Relaxed structures from a DFT study of these cases:
- bis(ethylbenzene)molybdenum adsorbed on methylated amorphous SiO2 (a model of SiOCH), with 2.8 Si-CH3 and 1.4 OH per nm²
- the reaction O-H* + Mo(PhEt)2 → O-Mo(PhEt)(PhEt·H)* (Mo(PhEt)2 = bis(ethylbenzene)molybdenum) on methylated amorphous SiO2 (a model of SiOCH), with 2.8 Si-CH3 and 1.4 OH per nm²
- the reaction Mo(PhEt)2 → Mo(PhEt)* + PhEt (Mo(PhEt)2 = bis(ethylbenzene)molybdenum) on methylated amorphous SiO2 (a model of SiOCH), with 2.8 Si-CH3 and 1.4 OH per nm²

They can include metastable forms and reference structures, such as a clean host or a free molecule. Learned potentials proposed many of the starting structures, and made any amorphous part.

A slab (C12H30MoO56Si29), relaxed in r2SCAN+rVV10 with the first 34 atoms held:
128
Lattice="12.0481 0 0 -0.1842 12.0409 0 0 0 35" pbc="T T F"
H 6.495 8.504 6
H 1.397 2.37 6.221
H 5.891 4.253 6.189
H 11.44 11.547 6.236
O 0.269 11.59 6.618
O 0.771 2.226 6.933
O 8.161 3.645 7.092
H 10.634 4.226 7.212
Si 6.606 3.958 7.436
Si 6.571 8.685 7.449
Si 0.771 0.764 7.654
O 7.192 10.182 7.744
H 2.94 4.14 7.884
Si 9.444 3.98 8.027
O 5.941 2.668 8.148
O 7.549 7.546 8.092
O 5.076 8.57 8.086
O 2.237 0.405 8.21
O 6.488 5.182 8.481
O 9.145 0.083 8.704
O 11.695 0.874 8.784
O 9.067 5.368 8.81
O 3.884 10.753 8.875
O 9.703 2.679 8.951
Si 7.654 6.183 8.968
Si 7.948 10.878 9
Si 3.326 0.06 9.346
Si 10.2 1.178 9.301
Si 4.285 9.267 9.312
O 8.806 9.659 9.647
O 2.968 8.441 9.835
O 6.863 11.426 10.101
O 5.329 9.28 10.562
O 2.308 11.819 10.685
Si 3.03 4.297 9.324
O 3.071 5.894 9.434
O 4.476 1.158 9.662
Si 5.37 2.508 9.669
O 4.387 3.734 9.997
O 1.807 3.602 10.134
O 7.307 6.457 10.519
Si 2.853 7.009 10.551
O 6.546 2.62 10.797
O 10.34 1.099 10.906
O 1.387 6.716 11.193
Si 9.201 9.484 11.217
O 11.727 3.29 11.531
O 10.677 10.027 11.524
Si 1.301 3.319 11.649
O 4.118 7.034 11.583
O 9.013 7.97 11.715
Si 7.094 11.477 11.716
Si 10.47 2.357 11.921
O 9.039 3.169 11.861
Si 4.961 8.4 11.914
Si 7.58 2.422 12.032
Si 7.667 7.096 11.953
Si 2.014 0.284 12.138
O 7.939 0.856 12.069
O 8.173 10.357 12.096
O 1.925 1.914 12.199
O 0.364 11.742 12.419
O 6.4 7.966 12.513
O 1.731 4.57 12.618
Si 1.183 6.112 12.695
O 5.867 11.279 12.747
O 3.984 9.263 12.863
Si 11.386 10.591 12.863
O 7.994 5.989 13.058
O 2.806 11.667 13.25
O 10.769 1.849 13.412
O 11.749 6.063 13.364
O 7.057 2.796 13.519
O 1.935 7.281 13.549
O 0.071 9.3 13.501
H 9.19 3.933 13.762
Si 3.38 10.311 13.942
O 10.356 11.303 13.908
Si 1.163 8.462 14.363
Si 5.975 11.272 14.415
Si 10.287 0.766 14.517
O 9.183 4.336 14.64
Si 8.525 5.838 14.593
H 7.095 9.158 14.693
H 3.857 5.089 14.838
O 2.239 9.563 14.831
H 8.297 10.441 14.751
O 6.212 0.759 14.916
O 8.758 1.117 14.86
Si 7.333 1.929 14.912
Si 11.327 6.385 14.929
O 9.779 6.862 14.901
O 4.548 10.712 14.956
C 7.291 10.168 15.057
H 3.996 7.563 15.221
O 0.268 7.642 15.474
H 6.297 5.606 15.615
C 3.68 5.497 15.828
C 7.206 6.172 15.814
H 6.941 7.231 15.79
O 11.12 0.951 15.892
H 11.98 0.536 15.976
H 11.245 4.148 16.009
C 3.736 6.907 16.043
H 7.241 10.155 16.148
H 0.837 4.614 16.152
C 11.785 5.086 16.153
C 7.124 2.864 16.47
H 6.204 3.451 16.466
Mo 1.762 6.158 16.638
H 7.964 3.515 16.692
H 3.245 3.571 16.741
H 7.533 5.945 16.831
C 3.346 4.637 16.914
H 11.533 5.43 17.179
H 7.036 2.126 17.272
C 3.458 7.445 17.329
H 3.432 8.521 17.461
C 3.004 5.183 18.178
C 3.024 6.599 18.386
H 2.669 4.534 18.979
H 2.248 8.167 19.604
C 2.681 7.17 19.731
H 1.914 6.548 20.204
H 4.677 7.886 20.196
C 3.907 7.254 20.643
H 4.34 6.264 20.799
H 3.648 7.67 21.618

A slab (C12H30MoO56Si29), relaxed in r2SCAN+rVV10 with the first 34 atoms held:
128
Lattice="12.0481 0 0 -0.1842 12.0409 0 0 0 35" pbc="T T F"
H 6.495 8.504 6
H 1.397 2.37 6.221
H 5.891 4.253 6.189
H 11.44 11.547 6.236
O 0.269 11.59 6.618
O 0.771 2.226 6.933
O 8.161 3.645 7.092
H 10.634 4.226 7.212
Si 6.606 3.958 7.436
Si 6.571 8.685 7.449
Si 0.771 0.764 7.654
O 7.192 10.182 7.744
H 2.94 4.14 7.884
Si 9.444 3.98 8.027
O 5.941 2.668 8.148
O 7.549 7.546 8.092
O 5.076 8.57 8.086
O 2.237 0.405 8.21
O 6.488 5.182 8.481
O 9.145 0.083 8.704
O 11.695 0.874 8.784
O 9.067 5.368 8.81
O 3.884 10.753 8.875
O 9.703 2.679 8.951
Si 7.654 6.183 8.968
Si 7.948 10.878 9
Si 3.326 0.06 9.346
Si 10.2 1.178 9.301
Si 4.285 9.267 9.312
O 8.806 9.659 9.647
O 2.968 8.441 9.835
O 6.863 11.426 10.101
O 5.329 9.28 10.562
O 2.308 11.819 10.685
Si 3.028 4.296 9.324
O 3.068 5.893 9.434
O 4.476 1.158 9.662
Si 5.37 2.509 9.669
O 4.385 3.735 9.997
O 1.805 3.601 10.134
O 7.309 6.458 10.52
Si 2.854 7.009 10.552
O 6.545 2.622 10.797
O 10.342 1.1 10.906
O 1.39 6.718 11.199
Si 9.203 9.485 11.216
O 11.725 3.292 11.535
O 10.68 10.027 11.521
Si 1.299 3.319 11.649
O 4.121 7.033 11.581
O 9.015 7.971 11.715
Si 7.094 11.476 11.716
Si 10.469 2.357 11.923
O 9.039 3.169 11.862
Si 4.962 8.399 11.914
Si 7.579 2.423 12.032
Si 7.668 7.098 11.954
Si 2.017 0.283 12.139
O 7.937 0.856 12.068
O 8.178 10.358 12.094
O 1.92 1.913 12.198
O 0.375 11.727 12.432
O 6.401 7.97 12.514
O 1.734 4.569 12.618
Si 1.189 6.113 12.701
O 5.87 11.274 12.749
O 3.981 9.263 12.858
Si 11.386 10.582 12.866
O 7.993 5.994 13.062
O 2.823 11.678 13.247
O 10.769 1.844 13.413
O 11.756 6.065 13.371
O 7.056 2.797 13.519
O 0.055 9.283 13.507
O 1.945 7.282 13.553
H 9.187 3.938 13.758
Si 3.382 10.314 13.935
O 10.354 11.299 13.907
Si 1.162 8.459 14.362
Si 5.976 11.271 14.417
Si 10.283 0.762 14.517
O 9.188 4.341 14.636
H 3.887 5.291 14.65
Si 8.53 5.843 14.595
H 8.298 10.43 14.707
H 7.084 9.158 14.755
O 2.229 9.576 14.815
O 6.205 0.76 14.913
O 8.753 1.113 14.855
Si 7.33 1.927 14.911
Si 11.33 6.388 14.935
O 9.784 6.869 14.9
O 4.551 10.703 14.955
C 7.302 10.182 15.063
H 4.018 7.679 15.407
O 0.289 7.629 15.484
H 6.309 5.603 15.632
C 3.708 5.542 15.69
C 7.219 6.172 15.825
H 6.951 7.23 15.8
O 11.112 0.944 15.894
H 11.967 0.52 15.985
H 11.186 4.165 16.043
H 0.802 4.566 16.08
C 3.767 6.901 16.12
C 11.774 5.078 16.152
H 7.295 10.221 16.155
H 3.262 3.498 16.286
C 7.127 2.86 16.471
H 6.204 3.444 16.474
C 3.371 4.522 16.626
Mo 1.793 6.065 16.602
H 7.966 3.515 16.687
H 7.553 5.949 16.839
H 3.245 9.347 17.11
H 11.599 5.438 17.19
H 7.048 2.121 17.272
C 3.481 7.255 17.47
H 5.68 8.903 17.499
C 3.568 8.686 17.918
C 3.047 4.863 17.967
C 4.992 9.061 18.332
C 3.092 6.228 18.374
H 5.057 10.109 18.632
H 2.708 4.102 18.658
H 2.884 8.847 18.758
H 5.334 8.442 19.165
H 2.798 6.496 19.383

A slab (C20H40MoO56Si29), relaxed in r2SCAN+rVV10 with the first 34 atoms held:
146
Lattice="12.0481 0 0 -0.1842 12.0409 0 0 0 35" pbc="T T F"
H 6.495 8.504 6
H 1.397 2.37 6.221
H 5.891 4.253 6.189
H 11.44 11.547 6.236
O 0.269 11.591 6.618
O 0.771 2.226 6.933
O 8.161 3.645 7.092
H 10.633 4.226 7.212
Si 6.606 3.958 7.436
Si 6.571 8.685 7.449
Si 0.771 0.764 7.654
O 7.192 10.182 7.743
H 2.94 4.14 7.884
Si 9.444 3.98 8.027
O 5.941 2.668 8.147
O 7.549 7.546 8.092
O 5.076 8.57 8.086
O 2.237 0.405 8.21
O 6.488 5.182 8.481
O 9.145 0.083 8.704
O 11.695 0.874 8.784
O 9.067 5.368 8.81
O 3.884 10.753 8.875
O 9.703 2.679 8.951
Si 7.654 6.183 8.968
Si 7.948 10.878 9.001
Si 3.326 0.06 9.346
Si 10.2 1.178 9.301
Si 4.285 9.267 9.312
O 8.806 9.659 9.647
O 2.968 8.441 9.835
O 6.863 11.426 10.101
O 5.329 9.28 10.562
O 2.308 11.819 10.685
Si 3.012 4.296 9.332
O 3.012 5.892 9.467
O 4.475 1.163 9.664
Si 5.368 2.516 9.671
O 4.38 3.742 9.991
O 1.797 3.601 10.155
O 7.299 6.472 10.512
Si 2.85 7.022 10.579
O 6.542 2.64 10.807
O 10.323 1.081 10.905
Si 9.2 9.482 11.213
O 1.409 6.791 11.288
O 10.676 10.037 11.476
O 11.728 3.238 11.562
O 4.136 7.03 11.581
Si 1.298 3.312 11.672
O 9.015 7.969 11.722
Si 7.091 11.465 11.714
O 9.05 3.139 11.907
Si 7.666 7.096 11.949
Si 4.965 8.401 11.915
O 7.929 0.847 12.043
Si 10.474 2.304 11.955
Si 7.575 2.41 12.041
Si 2.01 0.299 12.131
O 8.177 10.353 12.1
O 1.981 1.932 12.22
O 0.317 11.843 12.323
O 6.405 7.974 12.518
O 1.674 4.572 12.649
Si 1.147 6.118 12.748
Si 11.451 10.603 12.772
O 5.868 11.267 12.752
O 3.965 9.254 12.851
O 7.973 5.956 13.024
O 0.318 9.352 13.225
O 11.679 6.148 13.33
O 2.739 11.626 13.265
O 10.786 1.774 13.438
O 7.047 2.739 13.539
H 9.212 3.904 13.712
O 1.926 7.153 13.747
Si 3.351 10.28 13.947
O 10.454 11.21 13.915
Si 1.134 8.476 14.316
Si 5.968 11.232 14.418
Si 10.309 0.663 14.526
O 9.171 4.289 14.599
Si 8.483 5.771 14.561
H 7.046 9.094 14.723
H 8.276 10.35 14.729
O 8.741 0.954 14.756
Si 7.374 1.838 14.899
Si 11.268 6.518 14.904
O 9.676 6.834 14.92
O 2.263 9.49 14.862
O 4.531 10.693 14.943
O 6.207 0.712 14.957
C 7.269 10.108 15.059
H 1.318 1.913 15.342
O 0.025 7.896 15.34
H 3.659 1.035 15.433
H 6.23 5.414 15.451
H 11.383 4.22 15.738
C 7.089 6.024 15.73
H 6.781 7.071 15.703
O 10.995 0.87 15.961
H 0.842 5.102 16.044
C 11.801 5.18 16.039
H 11.897 0.618 16.221
H 7.24 10.121 16.152
C 3.22 1.508 16.3
C 1.892 1.989 16.26
C 7.315 2.743 16.492
H 6.394 3.319 16.589
H 8.172 3.395 16.636
H 0.264 10.335 16.698
H 7.366 5.788 16.759
H 11.485 5.393 17.063
H 2.641 9.759 17.145
H 7.318 1.988 17.282
C 1.324 2.594 17.409
H 0.294 2.924 17.393
H 4.999 1.277 17.512
C 3.984 1.656 17.483
H 4.753 9.292 17.615
C 0.735 10.664 17.618
H 5.086 11.017 17.649
C 2.084 10.318 17.882
Mo 2.074 0.558 18.065
C 5.059 10.115 18.263
H 11.012 11.686 18.35
C 3.443 2.291 18.631
C 2.103 2.759 18.581
H 6.069 9.898 18.617
C -0.01 11.412 18.562
H 5.692 3.887 18.917
C 2.707 10.71 19.095
C 4.114 10.297 19.443
H 1.669 3.226 19.459
H 4.326 4.683 19.697
C 5.031 3.854 19.785
C 0.603 11.82 19.768
H 5.011 1.699 19.945
C 4.29 2.516 19.851
H 4.062 9.359 20.012
C 1.95 11.467 20.028
H 4.524 11.041 20.132
H 0.232 0.368 20.489
H 3.658 2.487 20.743
H 5.636 4.014 20.679
H 2.424 11.8 20.945

A slab (C4H20O56Si29), relaxed in r2SCAN+rVV10 with the first 34 atoms held:
109
Lattice="12.0481 0 0 -0.1842 12.0409 0 0 0 35" pbc="T T F"
H 6.495 8.504 6
H 1.397 2.37 6.221
H 5.891 4.253 6.189
H 11.44 11.547 6.236
O 0.269 11.59 6.618
O 0.771 2.226 6.933
O 8.161 3.645 7.092
H 10.634 4.226 7.212
Si 6.606 3.958 7.436
Si 6.571 8.685 7.449
Si 0.771 0.764 7.654
O 7.192 10.182 7.744
H 2.94 4.14 7.884
Si 9.444 3.98 8.027
O 5.941 2.668 8.148
O 7.549 7.546 8.092
O 5.076 8.57 8.086
O 2.237 0.405 8.21
O 6.488 5.182 8.481
O 9.145 0.083 8.704
O 11.695 0.874 8.784
O 9.067 5.368 8.81
O 3.884 10.753 8.875
O 9.703 2.679 8.951
Si 7.654 6.183 8.968
Si 7.948 10.878 9
Si 3.326 0.06 9.346
Si 10.2 1.178 9.301
Si 4.285 9.267 9.312
O 8.806 9.659 9.647
O 2.968 8.441 9.835
O 6.863 11.426 10.101
O 5.329 9.28 10.562
O 2.308 11.819 10.685
Si 3.013 4.297 9.331
O 3.008 5.892 9.47
O 4.473 1.164 9.662
Si 5.367 2.515 9.67
O 4.382 3.745 9.99
O 1.8 3.595 10.15
O 7.307 6.465 10.516
Si 2.849 7.024 10.581
O 6.538 2.63 10.807
O 10.324 1.084 10.904
Si 9.202 9.482 11.212
O 1.408 6.795 11.293
O 11.728 3.254 11.549
O 10.681 10.028 11.475
O 4.136 7.032 11.582
Si 1.299 3.314 11.668
O 9.018 7.97 11.721
Si 7.092 11.468 11.715
Si 10.468 2.326 11.933
O 9.043 3.152 11.876
Si 4.968 8.401 11.918
Si 7.577 2.415 12.037
Si 7.674 7.092 11.953
Si 2.007 0.294 12.132
O 7.93 0.849 12.062
O 8.181 10.357 12.097
O 1.969 1.928 12.215
O 0.316 11.832 12.332
O 6.409 7.967 12.517
O 1.688 4.574 12.642
O 5.863 11.263 12.743
Si 1.159 6.121 12.755
Si 11.44 10.599 12.777
O 3.973 9.248 12.867
O 8 5.964 13.035
O 0.283 9.35 13.276
O 2.734 11.618 13.263
O 10.764 1.802 13.42
O 11.699 6.127 13.358
O 7.066 2.764 13.535
H 9.221 3.893 13.743
O 1.934 7.167 13.745
O 10.419 11.227 13.892
Si 3.354 10.279 13.957
Si 1.136 8.475 14.345
Si 5.963 11.249 14.41
Si 10.31 0.686 14.502
O 9.163 4.277 14.627
Si 8.499 5.772 14.576
H 7.054 9.117 14.716
H 8.274 10.382 14.719
O 8.768 1.015 14.825
O 6.218 0.733 14.923
Si 7.371 1.87 14.905
Si 11.3 6.481 14.938
O 2.259 9.504 14.881
O 4.53 10.713 14.949
O 9.709 6.808 14.955
C 7.271 10.133 15.052
H 6.223 5.48 15.429
O 0.057 7.859 15.378
C 7.1 6.055 15.729
H 6.829 7.113 15.71
H 11.439 4.166 15.761
O 11.142 0.867 15.878
H 11.87 0.27 16.056
H 0.882 5.077 16.072
C 11.839 5.133 16.065
H 7.246 10.146 16.144
C 7.234 2.772 16.494
H 6.33 3.378 16.534
H 8.098 3.397 16.701
H 7.353 5.798 16.758
H 11.516 5.335 17.088
H 7.155 2.013 17.276
